Relaxed structures: Sc5Ir3

One point defect at a time was put into Sc5Ir3: Sc vacancy (3-fold site); Ir vacancy; Sc-on-Ir antisite. The perfect cell has 32 atoms. Its lattice was held, and the atoms relaxed.

A neutral Sc vacancy (3-fold site) in Sc5Ir3 (P63/mcm), 32-atom cell, relaxed in r2SCAN:
{"group": "Amm2", "cell": {"a": 11.365, "b": 13.636, "c": 7.873}, "sites": [["Ir", "2a", 0, 0, 0.6141], ["Ir", "2b", 0.5, 0, 0.6256], ["Ir", "4c", 0.2283, 0, 0.3912], ["Ir", "4d", 0, 0.194, 0.1956], ["Ir", "4e", 0.5, 0.2081, 0.1926], ["Ir", "8f", 0.2554, 0.195, 0.8065], ["Sc", "2a", 0, 0, 0.2624], ["Sc", "4c", 0.2454, 0, 0.7371], ["Sc", "4d", 0, 0.1298, 0.8689], ["Sc", "4e", 0.5, 0.1327, 0.8703], ["Sc", "8f", 0.1253, 0.1709, 0.505], ["Sc", "8f", 0.2497, 0.1322, 0.1301], ["Sc", "8f", 0.3765, 0.157, 0.4903]]}

A neutral Sc vacancy (3-fold site) in Sc5Ir3 (P63/mcm), 32-atom cell, relaxed in PBEsol:
{"group": "Amm2", "cell": {"a": 11.21, "b": 13.542, "c": 7.818}, "sites": [["Ir", "2a", 0, 0, 0.6234], ["Ir", "2b", 0.5, 0, 0.611], ["Ir", "4c", 0.2703, 0, 0.3932], ["Ir", "4d", 0, 0.208, 0.1936], ["Ir", "4e", 0.5, 0.1953, 0.1966], ["Ir", "8f", 0.2454, 0.1959, 0.8055], ["Sc", "2b", 0.5, 0, 0.2595], ["Sc", "4c", 0.2538, 0, 0.7387], ["Sc", "4d", 0, 0.1315, 0.8716], ["Sc", "4e", 0.5, 0.1288, 0.8697], ["Sc", "8f", 0.1235, 0.1577, 0.4909], ["Sc", "8f", 0.2495, 0.1309, 0.1294], ["Sc", "8f", 0.3748, 0.1706, 0.5042]]}

A neutral Ir vacancy in Sc5Ir3 (P63/mcm), 32-atom cell, relaxed in r2SCAN (doubtful: the result may have an error that comes from the set-up or the analysis):
{"group": "Amm2", "cell": {"a": 11.365, "b": 13.636, "c": 7.873}, "sites": [["Ir", "2a", 0, 0, 0.6106], ["Ir", "4c", 0.2362, 0, 0.391], ["Ir", "4d", 0, 0.1938, 0.1965], ["Ir", "4e", 0.5, 0.1977, 0.1979], ["Ir", "8f", 0.2618, 0.1931, 0.8025], ["Sc", "2a", 0, 0, 0.2592], ["Sc", "2b", 0.5, 0, 0.2462], ["Sc", "4c", 0.234, 0, 0.7426], ["Sc", "4d", 0, 0.1308, 0.8688], ["Sc", "4e", 0.5, 0.1347, 0.8794], ["Sc", "8f", 0.1253, 0.1706, 0.5044], ["Sc", "8f", 0.2517, 0.1309, 0.1296], ["Sc", "8f", 0.3735, 0.1602, 0.4942]]}

A neutral Ir vacancy in Sc5Ir3 (P63/mcm), 32-atom cell, relaxed in PBEsol (doubtful: the result may have an error that comes from the set-up or the analysis):
{"group": "Amm2", "cell": {"a": 11.21, "b": 13.542, "c": 7.818}, "sites": [["Ir", "2b", 0.5, 0, 0.6064], ["Ir", "4c", 0.2632, 0, 0.3933], ["Ir", "4d", 0, 0.1987, 0.199], ["Ir", "4e", 0.5, 0.1957, 0.198], ["Ir", "8f", 0.2388, 0.1947, 0.8013], ["Sc", "2a", 0, 0, 0.2447], ["Sc", "2b", 0.5, 0, 0.2544], ["Sc", "4c", 0.2653, 0, 0.7455], ["Sc", "4d", 0, 0.133, 0.8808], ["Sc", "4e", 0.5, 0.1283, 0.8709], ["Sc", "8f", 0.1263, 0.1604, 0.4949], ["Sc", "8f", 0.2492, 0.1289, 0.1278], ["Sc", "8f", 0.3747, 0.1707, 0.5038]]}

A neutral Sc-on-Ir antisite in Sc5Ir3 (P63/mcm), 32-atom cell, relaxed in r2SCAN (doubtful: the result may have an error that comes from the set-up or the analysis):
{"group": "Amm2", "cell": {"a": 11.365, "b": 13.636, "c": 7.873}, "sites": [["Ir", "2a", 0, 0, 0.6028], ["Ir", "4c", 0.2706, 0, 0.4061], ["Ir", "4d", 0, 0.1982, 0.2017], ["Ir", "4e", 0.5, 0.1963, 0.1974], ["Ir", "8f", 0.2544, 0.1943, 0.7996], ["Sc", "2a", 0, 0, 0.2409], ["Sc", "2b", 0.5, 0, 0.2329], ["Sc", "2b", 0.5, 0, 0.5951], ["Sc", "4c", 0.2292, 0, 0.7541], ["Sc", "4d", 0, 0.1256, 0.8778], ["Sc", "4e", 0.5, 0.1337, 0.8851], ["Sc", "8f", 0.1246, 0.1645, 0.4975], ["Sc", "8f", 0.2406, 0.1259, 0.1277], ["Sc", "8f", 0.3717, 0.1779, 0.4961]]}

A neutral Sc-on-Ir antisite in Sc5Ir3 (P63/mcm), 32-atom cell, relaxed in PBEsol (doubtful: the result may have an error that comes from the set-up or the analysis):
{"group": "Amm2", "cell": {"a": 11.21, "b": 13.542, "c": 7.818}, "sites": [["Ir", "2b", 0.5, 0, 0.6015], ["Ir", "4c", 0.2358, 0, 0.4056], ["Ir", "4d", 0, 0.1974, 0.1982], ["Ir", "4e", 0.5, 0.1989, 0.2013], ["Ir", "8f", 0.2456, 0.195, 0.7987], ["Sc", "2a", 0, 0, 0.2341], ["Sc", "2a", 0, 0, 0.5958], ["Sc", "2b", 0.5, 0, 0.2419], ["Sc", "4c", 0.2695, 0, 0.7553], ["Sc", "4d", 0, 0.1323, 0.8867], ["Sc", "4e", 0.5, 0.1248, 0.8781], ["Sc", "8f", 0.1282, 0.1766, 0.4951], ["Sc", "8f", 0.2579, 0.1251, 0.127], ["Sc", "8f", 0.3755, 0.1653, 0.4982]]}
